Relaxed structures from a DFT study of CHCHCCH adsorbed on Rh(211)

They can include metastable forms and reference structures, such as a clean host or a free molecule. Learned potentials proposed many of the starting structures, and made any amorphous part.

A slab (C4H3Rh72), relaxed in rev-vdW-DF2 with the first 36 atoms held:
79
Lattice="10.4379 0 0 -2.0876 10.227 0 0 0 25" pbc="T T F"
Rh 9.394 0.852 6
Rh 7.307 2.557 6
Rh 5.219 4.261 6
Rh 3.131 5.966 6
Rh 1.044 7.67 6
Rh -1.044 9.375 6
Rh 3.479 0 6.778
Rh 1.392 1.704 6.778
Rh -0.696 3.409 6.778
Rh 7.654 5.114 6.778
Rh 5.567 6.818 6.778
Rh 3.479 8.523 6.778
Rh 5.915 0.852 7.556
Rh 3.827 2.557 7.556
Rh 1.74 4.261 7.556
Rh -0.348 5.966 7.556
Rh 8.002 7.67 7.556
Rh 5.915 9.375 7.556
Rh 0 0 8.334
Rh 8.35 1.704 8.334
Rh 6.263 3.409 8.334
Rh 4.175 5.114 8.334
Rh 2.088 6.818 8.334
Rh 0 8.523 8.334
Rh 2.436 0.852 9.112
Rh 0.348 2.557 9.112
Rh 8.698 4.261 9.112
Rh 6.611 5.966 9.112
Rh 4.523 7.67 9.112
Rh 2.436 9.375 9.112
Rh 6.959 0 9.89
Rh 4.871 1.704 9.89
Rh 2.783 3.409 9.89
Rh 0.696 5.114 9.89
Rh -1.392 6.818 9.89
Rh 6.959 8.523 9.89
Rh 9.372 0.844 10.64
Rh -1.048 9.351 10.629
Rh 7.298 2.536 10.667
Rh 5.207 4.243 10.651
Rh 3.116 5.949 10.652
Rh 1.027 7.656 10.656
Rh 1.372 1.683 11.386
Rh 9.709 3.374 11.419
Rh 7.634 5.087 11.406
Rh 5.547 6.795 11.403
Rh 3.454 8.498 11.404
Rh 1.365 10.191 11.411
Rh 5.921 0.843 12.189
Rh 3.833 2.554 12.175
Rh 1.734 4.266 12.176
Rh -0.36 5.972 12.192
Rh 8 7.662 12.168
Rh 5.909 9.375 12.166
Rh 0.044 0.033 12.952
Rh 6.28 3.394 13.029
Rh 4.181 5.107 13.023
Rh 2.07 6.824 13.021
Rh 8.401 1.679 13.248
Rh -0.006 8.552 13.173
Rh 2.474 0.899 13.716
Rh 0.386 2.603 13.717
Rh 8.686 4.259 13.71
Rh 6.597 5.941 13.703
Rh 4.477 7.632 13.695
Rh 2.428 9.365 13.712
Rh 4.854 1.684 14.419
Rh 2.776 3.407 14.417
Rh 0.671 5.098 14.424
Rh 4.832 10.155 14.43
Rh 9.016 6.816 14.453
Rh 6.84 8.406 14.472
C 8.436 9.685 14.871
C -0.907 8.775 15.042
C 8.534 1.002 15.197
C 9.499 0.028 15.691
H -0.28 8.796 15.948
H 8.143 1.7 15.956
H 7.428 10.069 16.776

A slab (C4H3Rh72), relaxed in rev-vdW-DF2 with the first 36 atoms held:
79
Lattice="10.4379 0 0 -2.0876 10.227 0 0 0 25" pbc="T T F"
Rh 9.394 0.852 6
Rh 7.307 2.557 6
Rh 5.219 4.261 6
Rh 3.131 5.966 6
Rh 1.044 7.67 6
Rh -1.044 9.375 6
Rh 3.479 0 6.778
Rh 1.392 1.704 6.778
Rh -0.696 3.409 6.778
Rh 7.654 5.114 6.778
Rh 5.567 6.818 6.778
Rh 3.479 8.523 6.778
Rh 5.915 0.852 7.556
Rh 3.827 2.557 7.556
Rh 1.74 4.261 7.556
Rh -0.348 5.966 7.556
Rh 8.002 7.67 7.556
Rh 5.915 9.375 7.556
Rh 0 0 8.334
Rh 8.35 1.704 8.334
Rh 6.263 3.409 8.334
Rh 4.175 5.114 8.334
Rh 2.088 6.818 8.334
Rh 0 8.523 8.334
Rh 2.436 0.852 9.112
Rh 0.348 2.557 9.112
Rh 8.698 4.261 9.112
Rh 6.611 5.966 9.112
Rh 4.523 7.67 9.112
Rh 2.436 9.375 9.112
Rh 6.959 0 9.89
Rh 4.871 1.704 9.89
Rh 2.783 3.409 9.89
Rh 0.696 5.114 9.89
Rh -1.392 6.818 9.89
Rh 6.959 8.523 9.89
Rh 9.38 0.844 10.653
Rh 7.293 2.543 10.654
Rh 5.213 4.249 10.659
Rh 3.129 5.951 10.661
Rh 1.029 7.663 10.656
Rh -1.051 9.37 10.651
Rh 1.363 1.688 11.401
Rh 9.716 3.382 11.395
Rh 7.64 5.082 11.411
Rh 5.556 6.786 11.428
Rh 3.457 8.502 11.396
Rh 1.374 10.211 11.391
Rh 5.903 0.858 12.179
Rh 3.818 2.554 12.171
Rh 1.737 4.26 12.17
Rh -0.352 5.957 12.171
Rh 7.993 7.665 12.179
Rh 5.907 9.38 12.17
Rh 10.43 0.01 13.039
Rh 8.321 1.716 13.025
Rh 2.075 6.815 13.03
Rh -0.011 8.525 13.044
Rh 6.246 3.405 13.104
Rh 4.154 5.129 13.053
Rh 2.399 0.823 13.68
Rh 0.295 2.55 13.692
Rh 4.495 7.697 13.7
Rh 2.404 9.347 13.695
Rh 8.73 4.255 13.793
Rh 6.584 6.043 13.799
Rh 2.741 3.361 14.442
Rh 0.731 5.071 14.418
Rh -1.364 6.829 14.423
Rh 6.915 8.569 14.415
Rh 4.815 10.201 14.413
Rh 4.811 1.629 14.479
C 5.607 4.068 14.909
C 7.856 5.084 15.385
C 4.467 3.426 15.458
C 6.47 4.926 15.68
H 8.455 5.54 16.209
H 4.325 3.454 16.555
H 6.058 5.37 16.598

A slab (C4H3Rh72), relaxed in rev-vdW-DF2 with the first 36 atoms held:
79
Lattice="10.4379 0 0 -2.0876 10.227 0 0 0 25" pbc="T T F"
Rh 9.394 0.852 6
Rh 7.307 2.557 6
Rh 5.219 4.261 6
Rh 3.131 5.966 6
Rh 1.044 7.67 6
Rh -1.044 9.375 6
Rh 3.479 0 6.778
Rh 1.392 1.704 6.778
Rh -0.696 3.409 6.778
Rh 7.654 5.114 6.778
Rh 5.567 6.818 6.778
Rh 3.479 8.523 6.778
Rh 5.915 0.852 7.556
Rh 3.827 2.557 7.556
Rh 1.74 4.261 7.556
Rh -0.348 5.966 7.556
Rh 8.002 7.67 7.556
Rh 5.915 9.375 7.556
Rh 0 0 8.334
Rh 8.35 1.704 8.334
Rh 6.263 3.409 8.334
Rh 4.175 5.114 8.334
Rh 2.088 6.818 8.334
Rh 0 8.523 8.334
Rh 2.436 0.852 9.112
Rh 0.348 2.557 9.112
Rh 8.698 4.261 9.112
Rh 6.611 5.966 9.112
Rh 4.523 7.67 9.112
Rh 2.436 9.375 9.112
Rh 6.959 0 9.89
Rh 4.871 1.704 9.89
Rh 2.783 3.409 9.89
Rh 0.696 5.114 9.89
Rh -1.392 6.818 9.89
Rh 6.959 8.523 9.89
Rh 5.214 4.253 10.646
Rh 9.386 0.837 10.653
Rh 7.303 2.543 10.659
Rh 3.119 5.959 10.654
Rh 1.038 7.662 10.655
Rh -1.052 9.361 10.65
Rh 1.369 1.673 11.392
Rh 9.725 3.385 11.411
Rh 7.641 5.085 11.424
Rh 5.549 6.799 11.405
Rh 3.461 8.503 11.398
Rh 1.372 10.209 11.407
Rh 5.912 0.851 12.182
Rh 3.828 2.568 12.161
Rh 1.735 4.255 12.176
Rh -0.364 5.949 12.185
Rh 7.999 7.671 12.176
Rh 5.905 9.383 12.188
Rh 6.215 3.425 12.998
Rh 4.168 5.121 13.027
Rh 2.083 6.819 13.049
Rh -0.006 8.522 13.045
Rh -2.085 10.217 13.016
Rh 8.341 1.673 13.086
Rh 2.418 0.851 13.698
Rh 6.602 5.965 13.705
Rh 4.509 7.672 13.702
Rh 2.411 9.345 13.697
Rh 0.399 2.56 13.765
Rh 8.657 4.237 13.857
Rh 4.835 1.676 14.445
Rh 2.808 3.383 14.42
Rh 0.713 5.133 14.415
Rh 9.006 6.801 14.42
Rh 6.926 8.478 14.417
Rh 4.884 10.172 14.538
C 8.371 2.354 15.005
C 9.6 2.958 15.288
C 6.14 1.377 15.885
C 7.528 1.644 15.946
H -0.507 3.221 16.302
H 5.664 1.022 16.813
H 8.039 1.384 16.886

A slab (C4H3Rh72), relaxed in rev-vdW-DF2 with the first 36 atoms held:
79
Lattice="10.4379 0 0 -2.0876 10.227 0 0 0 25" pbc="T T F"
Rh 9.394 0.852 6
Rh 7.307 2.557 6
Rh 5.219 4.261 6
Rh 3.131 5.966 6
Rh 1.044 7.67 6
Rh -1.044 9.375 6
Rh 3.479 0 6.778
Rh 1.392 1.704 6.778
Rh -0.696 3.409 6.778
Rh 7.654 5.114 6.778
Rh 5.567 6.818 6.778
Rh 3.479 8.523 6.778
Rh 5.915 0.852 7.556
Rh 3.827 2.557 7.556
Rh 1.74 4.261 7.556
Rh -0.348 5.966 7.556
Rh 8.002 7.67 7.556
Rh 5.915 9.375 7.556
Rh 0 0 8.334
Rh 8.35 1.704 8.334
Rh 6.263 3.409 8.334
Rh 4.175 5.114 8.334
Rh 2.088 6.818 8.334
Rh 0 8.523 8.334
Rh 2.436 0.852 9.112
Rh 0.348 2.557 9.112
Rh 8.698 4.261 9.112
Rh 6.611 5.966 9.112
Rh 4.523 7.67 9.112
Rh 2.436 9.375 9.112
Rh 6.959 0 9.89
Rh 4.871 1.704 9.89
Rh 2.783 3.409 9.89
Rh 0.696 5.114 9.89
Rh -1.392 6.818 9.89
Rh 6.959 8.523 9.89
Rh 9.385 0.84 10.646
Rh 1.035 7.657 10.647
Rh -1.046 9.371 10.641
Rh 7.291 2.544 10.656
Rh 5.209 4.248 10.657
Rh 3.126 5.947 10.67
Rh 1.371 1.682 11.398
Rh 9.721 3.383 11.396
Rh 7.632 5.091 11.407
Rh 5.555 6.804 11.393
Rh 3.465 8.498 11.41
Rh 1.374 10.202 11.401
Rh 5.905 0.865 12.182
Rh 3.813 2.544 12.181
Rh 1.733 4.256 12.174
Rh -0.345 5.96 12.169
Rh 8.004 7.663 12.178
Rh 5.91 9.375 12.177
Rh 8.339 1.708 13.028
Rh 2.057 6.824 13.019
Rh -0.001 8.529 13.036
Rh 8.341 10.223 13.021
Rh 6.271 3.423 13.087
Rh 4.085 5.087 13.101
Rh 2.394 0.799 13.689
Rh 0.31 2.52 13.7
Rh 8.736 4.251 13.704
Rh 2.429 9.366 13.697
Rh 6.724 6.023 13.825
Rh 4.521 7.684 13.77
Rh 0.685 5.059 14.417
Rh -1.34 6.797 14.422
Rh 6.977 8.561 14.422
Rh 4.836 10.202 14.412
Rh 4.867 1.651 14.504
Rh 2.652 3.28 14.49
C 5.444 4.55 14.696
C 4.929 5.888 14.865
C 5.292 3.481 15.704
H 4.511 6.166 15.845
C 3.995 2.95 15.924
H 6.107 3.371 16.431
H 3.71 2.495 16.882

A slab (C4H3Rh72), relaxed in rev-vdW-DF2 with the first 36 atoms held:
79
Lattice="10.4379 0 0 -2.0876 10.227 0 0 0 25" pbc="T T F"
Rh 9.394 0.852 6
Rh 7.307 2.557 6
Rh 5.219 4.261 6
Rh 3.131 5.966 6
Rh 1.044 7.67 6
Rh -1.044 9.375 6
Rh 3.479 0 6.778
Rh 1.392 1.704 6.778
Rh -0.696 3.409 6.778
Rh 7.654 5.114 6.778
Rh 5.567 6.818 6.778
Rh 3.479 8.523 6.778
Rh 5.915 0.852 7.556
Rh 3.827 2.557 7.556
Rh 1.74 4.261 7.556
Rh -0.348 5.966 7.556
Rh 8.002 7.67 7.556
Rh 5.915 9.375 7.556
Rh 0 0 8.334
Rh 8.35 1.704 8.334
Rh 6.263 3.409 8.334
Rh 4.175 5.114 8.334
Rh 2.088 6.818 8.334
Rh 0 8.523 8.334
Rh 2.436 0.852 9.112
Rh 0.348 2.557 9.112
Rh 8.698 4.261 9.112
Rh 6.611 5.966 9.112
Rh 4.523 7.67 9.112
Rh 2.436 9.375 9.112
Rh 6.959 0 9.89
Rh 4.871 1.704 9.89
Rh 2.783 3.409 9.89
Rh 0.696 5.114 9.89
Rh -1.392 6.818 9.89
Rh 6.959 8.523 9.89
Rh 7.3 2.547 10.643
Rh 5.201 4.25 10.644
Rh 1.039 7.668 10.649
Rh 9.382 0.842 10.653
Rh 3.119 5.952 10.656
Rh -1.057 9.357 10.656
Rh 1.367 1.684 11.407
Rh 9.719 3.394 11.416
Rh 7.635 5.08 11.413
Rh 5.541 6.779 11.412
Rh 3.459 8.502 11.397
Rh 1.372 10.205 11.401
Rh 5.911 0.85 12.175
Rh 3.821 2.553 12.165
Rh 1.733 4.263 12.177
Rh -0.359 5.951 12.177
Rh 8.003 7.662 12.175
Rh 5.912 9.372 12.175
Rh 0.003 0.003 13.031
Rh 8.336 1.691 13.004
Rh 6.259 3.425 13.045
Rh 2.082 6.813 13.029
Rh 0.003 8.516 13.04
Rh 4.179 5.148 13.158
Rh 2.425 0.835 13.71
Rh 0.316 2.536 13.703
Rh 6.642 6.012 13.714
Rh 4.514 7.701 13.706
Rh 2.422 9.358 13.701
Rh 8.683 4.213 13.845
Rh 4.867 1.693 14.429
Rh 2.748 3.362 14.412
Rh 0.668 5.071 14.417
Rh 9.043 6.798 14.42
Rh 6.937 8.519 14.415
Rh 4.842 10.191 14.421
C 5.631 3.591 14.995
C 4.418 4.352 15.074
C 8.012 3.758 15.652
C 6.695 3.568 15.981
H 4.237 4.997 15.952
H 8.758 3.73 16.458
H 6.404 3.448 17.037
